Relaxed structures: F-43m CdSe(110) on I-4 ZnIn2Te4(100)

3 cells of CdSe(110) on 1 of ZnIn2Te4(100), with [001] along [010]; the film is strained by +0.7% and −4.5% in the plane and +1.5% along its normal. The learned potential PET-MAD placed the film on the substrate, for up to three pairs of terminations. DFT then relaxed up to 6 Å on each side of the interface, with the rest of the substrate held and the rest of the film rigid, and the same atoms of each slab alone.

The interface (33 Cd, 16 In, 33 Se, 32 Te and 8 Zn atoms), relaxed in r2SCAN+rVV10:
122
Lattice="6.1529 0 0 0 12.3832 0 0 0 64" pbc="T T F"
Te 4.676 10.902 7.604
Te 1.627 7.568 7.67
In 0.036 9.179 9.174
Zn 2.68 6.663 9.763
In 3.502 11.873 9.818
Te 1.449 4.566 10.752
Te 4.843 1.67 10.882
Te 4.487 7.923 11.113
Te 1.483 10.669 11.209
Zn 0.001 0.03 12.546
In 3.058 3.113 12.541
In 6.142 6.186 12.545
Te 4.524 10.746 13.847
Te 1.766 7.829 13.984
Te 1.31 1.637 14.166
Te 4.705 4.555 14.303
In 3.076 0 15.613
Zn 3.076 6.192 15.613
In 0 9.287 15.613
Te 1.447 4.555 16.923
Te 4.843 1.637 17.061
Te 4.387 7.829 17.242
Te 1.629 10.746 17.379
Zn 0 0 18.69
In 3.076 3.096 18.69
In 0 6.192 18.69
Te 4.524 10.746 20
Te 1.766 7.829 20.137
Te 1.31 1.637 20.319
Te 4.705 4.555 20.456
In 3.076 0 21.766
Zn 3.076 6.192 21.766
In 0 9.287 21.766
Te 1.447 4.555 23.076
Te 4.843 1.637 23.213
Te 4.387 7.829 23.395
Te 1.629 10.746 23.532
Zn 0 0 24.843
In 3.076 3.096 24.843
In 0 6.192 24.843
Te 4.524 10.746 26.153
Te 1.766 7.829 26.29
Te 1.31 1.637 26.472
Te 4.705 4.555 26.609
In 6.107 9.229 27.9
In 3.024 12.309 27.896
Zn 3.096 6.206 27.966
Te 4.763 1.748 29.159
Te 1.388 4.683 29.332
Te 4.427 7.831 29.599
Te 1.573 10.68 29.698
Zn 0.216 0.354 30.541
In 3.008 3.037 30.925
In 0.269 6.516 31.305
Te 1.763 1.106 32.422
Te 3.847 5.223 32.455
Se 4.797 8.831 34.013
Cd 0.562 7.039 34.075
Se 4.678 0.496 34.252
Cd 0.312 2.336 34.466
Se 5.231 4.696 34.558
Cd 6.131 10.863 34.852
Cd 3.632 8.753 36.329
Se 1.871 6.79 36.366
Cd 3.44 0.567 36.513
Cd 3.434 4.706 36.548
Se 1.911 10.798 36.549
Se 1.838 2.644 36.576
Cd 0.466 6.795 38.623
Se 4.92 8.795 38.644
Se 4.936 0.526 38.688
Cd 0.346 2.616 38.734
Se 4.959 4.735 38.69
Cd 0.409 10.841 38.697
Cd 3.487 0.555 40.867
Se 1.871 2.62 40.866
Cd 3.487 4.683 40.867
Se 1.871 6.747 40.866
Cd 3.487 8.811 40.867
Se 1.871 10.875 40.866
Se 4.948 0.556 43.058
Cd 0.411 2.619 43.059
Se 4.948 4.684 43.058
Cd 0.411 6.747 43.059
Se 4.948 8.811 43.058
Cd 0.411 10.874 43.059
Se 1.871 2.62 45.25
Se 1.871 6.747 45.25
Se 1.871 10.875 45.25
Cd 3.487 0.555 45.25
Cd 3.487 4.683 45.25
Cd 3.487 8.811 45.25
Se 4.948 0.556 47.442
Cd 0.411 2.619 47.442
Se 4.948 4.684 47.442
Cd 0.411 6.747 47.442
Se 4.948 8.811 47.442
Cd 0.411 10.874 47.442
Cd 3.487 0.555 49.634
Se 1.871 2.62 49.634
Cd 3.487 4.683 49.634
Se 1.871 6.747 49.634
Cd 3.487 8.811 49.634
Se 1.871 10.875 49.634
Cd 0.36 2.627 51.765
Cd 0.36 6.755 51.765
Cd 0.36 10.883 51.765
Se 4.895 0.565 51.867
Se 4.895 4.692 51.867
Se 4.895 8.82 51.867
Se 1.871 2.638 53.931
Se 1.871 6.766 53.931
Se 1.871 10.893 53.931
Cd 3.49 0.574 54.154
Cd 3.49 4.701 54.154
Cd 3.49 8.829 54.154
Cd 6.093 2.638 55.623
Cd 6.093 6.766 55.623
Cd 6.093 10.893 55.623
Se 4.791 0.574 56.411
Se 4.791 4.701 56.411
Se 4.791 8.829 56.411

The strained slab of F-43m CdSe(110) alone (33 Cd and 33 Se atoms), relaxed in r2SCAN+rVV10:
66
Lattice="6.1529 0 0 0 12.3832 0 0 0 35.84" pbc="T T F"
Se 4.799 0.564 6.758
Se 4.799 4.691 6.758
Se 4.799 8.819 6.758
Cd 6.104 2.628 7.538
Cd 6.104 6.756 7.538
Cd 6.104 10.884 7.538
Cd 3.501 0.562 9.019
Cd 3.501 4.69 9.019
Cd 3.501 8.818 9.019
Se 1.879 2.625 9.235
Se 1.879 6.753 9.236
Se 1.879 10.881 9.235
Se 4.905 0.556 11.304
Se 4.905 4.683 11.304
Se 4.905 8.811 11.304
Cd 0.372 2.619 11.404
Cd 0.372 6.747 11.405
Cd 0.372 10.874 11.405
Cd 3.497 0.549 13.537
Se 1.881 2.613 13.537
Cd 3.497 4.677 13.537
Se 1.881 6.741 13.537
Cd 3.497 8.804 13.537
Se 1.881 10.869 13.537
Se 4.958 0.549 15.729
Cd 0.42 2.613 15.729
Se 4.958 4.677 15.729
Cd 0.42 6.741 15.729
Se 4.958 8.805 15.729
Cd 0.42 10.868 15.729
Cd 3.497 0.549 17.921
Se 1.881 2.613 17.921
Cd 3.497 4.677 17.921
Se 1.881 6.741 17.921
Cd 3.497 8.804 17.921
Se 1.881 10.869 17.921
Se 4.958 0.549 20.113
Cd 0.42 2.613 20.113
Se 4.958 4.677 20.113
Cd 0.42 6.741 20.113
Se 4.958 8.805 20.113
Cd 0.42 10.868 20.113
Cd 3.497 0.549 22.305
Se 1.881 2.613 22.305
Cd 3.497 4.677 22.305
Se 1.881 6.741 22.305
Cd 3.497 8.804 22.305
Se 1.881 10.869 22.305
Cd 0.37 2.621 24.435
Cd 0.37 6.749 24.435
Cd 0.37 10.877 24.435
Se 4.904 0.559 24.537
Se 4.904 4.686 24.537
Se 4.904 8.814 24.537
Se 1.881 2.632 26.602
Se 1.881 6.76 26.602
Se 1.881 10.887 26.602
Cd 3.5 0.567 26.824
Cd 3.5 4.695 26.824
Cd 3.5 8.823 26.824
Cd 6.102 2.632 28.294
Cd 6.102 6.76 28.294
Cd 6.102 10.887 28.294
Se 4.8 0.567 29.082
Se 4.8 4.695 29.082
Se 4.8 8.823 29.082
